Relaxed structures: I-42d AgAlSe2(110) on Fd-3m Ge(111)

2 cells of AgAlSe2(110) on 7 of Ge(111), with [1-11] along [1-21]; the film is strained by +4.9% and +0.6% in the plane and −2.4% along its normal. The learned potential PET-MAD placed the film on the substrate, for up to three pairs of terminations. DFT then relaxed up to 6 Å on each side of the interface, with the rest of the substrate held and the rest of the film rigid, and the same atoms of each slab alone.

The interface (18 Ag, 18 Al, 98 Ge, 7 H and 36 Se atoms), relaxed in r2SCAN+rVV10:
177
Lattice="0 6.9296 0 -14.0028 -3.4648 0 0 0 56" pbc="T T F"
H -11.992 -2.309 7.372
H -13.992 1.156 7.372
H -9.992 1.156 7.372
H -5.991 1.156 7.372
H -1.99 1.156 7.372
H -7.991 4.621 7.372
H -3.99 4.621 7.372
Ge -11.994 -2.308 8.914
Ge -13.994 1.157 8.914
Ge -9.993 1.157 8.914
Ge -5.992 1.157 8.914
Ge -1.992 1.157 8.914
Ge -7.993 4.622 8.914
Ge -3.992 4.622 8.914
Ge -13.995 -1.153 9.693
Ge -9.994 -1.153 9.693
Ge -5.993 -1.153 9.693
Ge -11.994 2.312 9.693
Ge -7.994 2.312 9.693
Ge -3.993 2.312 9.693
Ge -1.992 5.776 9.693
Ge -13.995 -1.154 12.138
Ge -9.995 -1.154 12.138
Ge -5.994 -1.154 12.138
Ge -11.995 2.311 12.138
Ge -7.994 2.311 12.138
Ge -3.993 2.31 12.138
Ge -1.993 5.775 12.138
Ge -11.995 0 12.96
Ge -7.995 0.001 12.96
Ge -3.994 0 12.96
Ge -13.996 3.465 12.96
Ge -9.995 3.465 12.96
Ge -5.994 3.465 12.96
Ge -1.994 3.465 12.96
Ge -12.002 0 15.409
Ge -8.002 0 15.409
Ge -4.001 0 15.409
Ge 0 0 15.409
Ge -10.002 3.465 15.409
Ge -6.001 3.465 15.409
Ge -2 3.465 15.409
Ge -12.002 -2.31 16.226
Ge -10.002 1.155 16.226
Ge -6.001 1.155 16.226
Ge -2 1.155 16.226
Ge -8.002 4.62 16.226
Ge -4.001 4.62 16.226
Ge 0 4.62 16.226
Ge -12.002 -2.31 18.676
Ge -10.002 1.155 18.676
Ge -6.001 1.155 18.676
Ge -2 1.155 18.676
Ge -8.002 4.62 18.676
Ge -4.001 4.62 18.676
Ge 0 4.62 18.676
Ge -10.002 -1.155 19.492
Ge -6.001 -1.155 19.492
Ge -12.002 2.31 19.492
Ge -8.002 2.31 19.492
Ge -4.001 2.31 19.492
Ge 0 2.31 19.492
Ge -2 5.775 19.492
Ge -10.002 -1.155 21.942
Ge -6.001 -1.155 21.942
Ge -12.002 2.31 21.942
Ge -8.002 2.31 21.942
Ge -4.001 2.31 21.942
Ge 0 2.31 21.942
Ge -2 5.775 21.942
Ge -12.002 0 22.759
Ge -8.002 0 22.759
Ge -4.001 0 22.759
Ge 0 0 22.759
Ge -10.002 3.465 22.759
Ge -6.001 3.465 22.759
Ge -2 3.465 22.759
Ge -12.001 0.004 25.221
Ge -7.966 -0.028 25.227
Ge -3.978 0.033 25.202
Ge -0.025 0.011 25.204
Ge -10.014 3.44 25.199
Ge -6.025 3.434 25.225
Ge -1.987 3.478 25.208
Ge -4.016 4.638 25.91
Ge -12.017 -2.326 25.977
Ge -9.959 1.132 26.016
Ge -0.003 4.649 26.046
Ge -5.969 1.125 26.105
Ge -1.998 1.188 26.081
Ge -8.035 4.585 26.058
Ge -4.03 4.72 28.311
Ge -12.09 -2.382 28.395
Ge -13.981 1.236 28.503
Ge -10.101 1.168 28.468
Ge -8.026 4.599 28.541
Ge -5.925 1.075 28.621
Ge -1.922 1.186 28.576
Ge -10.133 -1.188 29.168
Ge -7.979 2.208 29.249
Ge -3.931 2.464 29.219
Ge -13.944 -1.051 29.311
Ge -2.046 5.782 29.3
Ge -6.008 -1.278 29.431
Ge -12.02 2.347 29.481
Al -13.18 -1.279 31.645
Se -10.727 -1.105 31.571
Ag -11.078 1.527 31.642
Se -3.814 3.355 31.574
Al -6.016 4.316 31.573
Se -7.52 2.313 31.799
Ag -2.765 5.917 31.769
Se -0.208 0.069 32.015
Se -6.963 -1.518 33.483
Se -13.948 0.034 33.542
Al -6.354 0.78 33.513
Ag -9.519 -2.064 33.737
Se -3.88 0.559 33.69
Al -13.354 2.349 33.831
Ag -2.447 2.847 33.911
Se -10.939 2.588 33.982
Se -7.364 1.66 35.529
Al -2.897 -0.344 35.717
Al -9.797 1.436 35.735
Ag -6.27 4.128 35.733
Se -0.487 6.78 35.711
Ag -13.249 -1.19 35.787
Se -3.6 4.278 35.836
Se -10.56 -0.845 35.863
Se -3.617 0.868 37.668
Se -10.619 2.6 37.668
Al -9.852 -2.053 37.817
Ag -6.294 0.537 37.773
Ag -13.296 2.27 37.773
Al -2.85 3.145 37.817
Se -0.424 3.285 37.953
Se -7.425 5.017 37.953
Se -10.924 -1.041 39.718
Se -3.923 4.156 39.718
Al -13.351 -1.188 39.855
Ag -2.791 -0.321 39.893
Ag -9.792 1.411 39.893
Al -6.349 4.009 39.855
Se -0.114 0 40.002
Se -7.115 1.732 40.002
Se -7.118 -1.731 41.794
Se -0.117 3.466 41.794
Ag -9.795 -2.061 41.899
Al -6.351 0.546 41.943
Al -13.353 2.278 41.943
Ag -2.793 3.136 41.899
Se -3.924 0.686 42.079
Se -10.926 2.419 42.079
Se -7.434 1.59 43.834
Se -0.432 6.787 43.834
Al -2.869 -0.315 43.982
Al -9.871 1.417 43.982
Ag -13.259 -1.166 44.06
Se -10.586 -0.877 44.111
Ag -6.258 4.031 44.06
Se -3.585 4.32 44.111
Se -3.664 0.888 45.893
Se -10.666 2.62 45.893
Al -9.796 -2.06 46.072
Al -2.794 3.137 46.072
Se -7.37 -1.76 46.209
Ag -6.434 0.935 46.214
Ag -13.435 2.668 46.214
Se -0.369 3.437 46.209
Al -13.13 -1.624 47.468
Al -6.128 3.573 47.468
Ag -9.253 1.163 47.557
Ag -2.252 6.36 47.557
Se -10.858 -1.072 47.947
Se -3.857 4.125 47.947
Se -13.992 -3.413 48.612
Se -6.99 1.785 48.612

The strained slab of I-42d AgAlSe2(110) alone (18 Ag, 18 Al and 36 Se atoms), relaxed in r2SCAN+rVV10:
72
Lattice="0 6.9296 0 -14.0028 -3.4648 0 0 0 30.72" pbc="T T F"
Se -10.94 -1.078 6.614
Se -3.938 4.122 6.614
Se -7.011 1.673 7.232
Se -0.01 6.869 7.231
Al -12.915 -1.463 7.697
Ag -9.589 0.887 7.675
Al -5.914 3.734 7.697
Ag -2.588 6.086 7.673
Ag -10.128 -1.867 8.957
Se -7.24 -1.754 9.034
Ag -3.12 3.329 8.955
Se -0.237 3.442 9.034
Al -6.347 0.489 9.181
Al -13.349 2.221 9.181
Se -3.926 0.728 9.346
Se -10.928 2.46 9.347
Se -7.415 1.532 11.098
Se -0.414 6.729 11.097
Ag -13.298 -1.208 11.248
Al -2.841 -0.303 11.218
Al -9.841 1.43 11.219
Ag -6.296 3.99 11.246
Se -10.619 -0.857 11.368
Se -3.618 4.34 11.367
Se -3.607 0.866 13.161
Se -10.608 2.599 13.161
Al -9.841 -2.054 13.31
Ag -6.284 0.536 13.267
Ag -13.285 2.268 13.267
Al -2.84 3.143 13.31
Se -0.413 3.284 13.447
Se -7.415 5.016 13.447
Se -10.914 -1.042 15.211
Se -3.912 4.155 15.211
Al -13.34 -1.189 15.348
Al -6.339 4.008 15.348
Ag -2.78 -0.323 15.386
Ag -9.782 1.41 15.386
Se -0.103 -0.001 15.496
Se -7.105 1.731 15.496
Se -7.108 -1.732 17.287
Se -0.106 3.465 17.287
Ag -9.784 -2.063 17.393
Al -6.341 0.545 17.436
Al -13.342 2.277 17.436
Ag -2.783 3.135 17.393
Se -3.914 0.685 17.573
Se -10.915 2.417 17.573
Se -7.423 1.589 19.328
Se -0.422 6.786 19.328
Al -2.859 -0.316 19.475
Al -9.861 1.416 19.475
Ag -13.249 -1.167 19.554
Se -10.576 -0.878 19.604
Ag -6.248 4.03 19.554
Se -3.575 4.319 19.604
Se -3.654 0.886 21.386
Se -10.655 2.619 21.386
Al -9.785 -2.061 21.566
Al -2.784 3.136 21.566
Se -7.36 -1.761 21.702
Ag -6.423 0.934 21.707
Ag -13.425 2.667 21.707
Se -0.358 3.436 21.702
Al -13.12 -1.625 22.962
Al -6.118 3.572 22.962
Ag -9.243 1.161 23.05
Ag -2.241 6.359 23.05
Se -10.848 -1.073 23.441
Se -3.847 4.124 23.441
Se -13.981 -3.414 24.106
Se -6.98 1.783 24.106
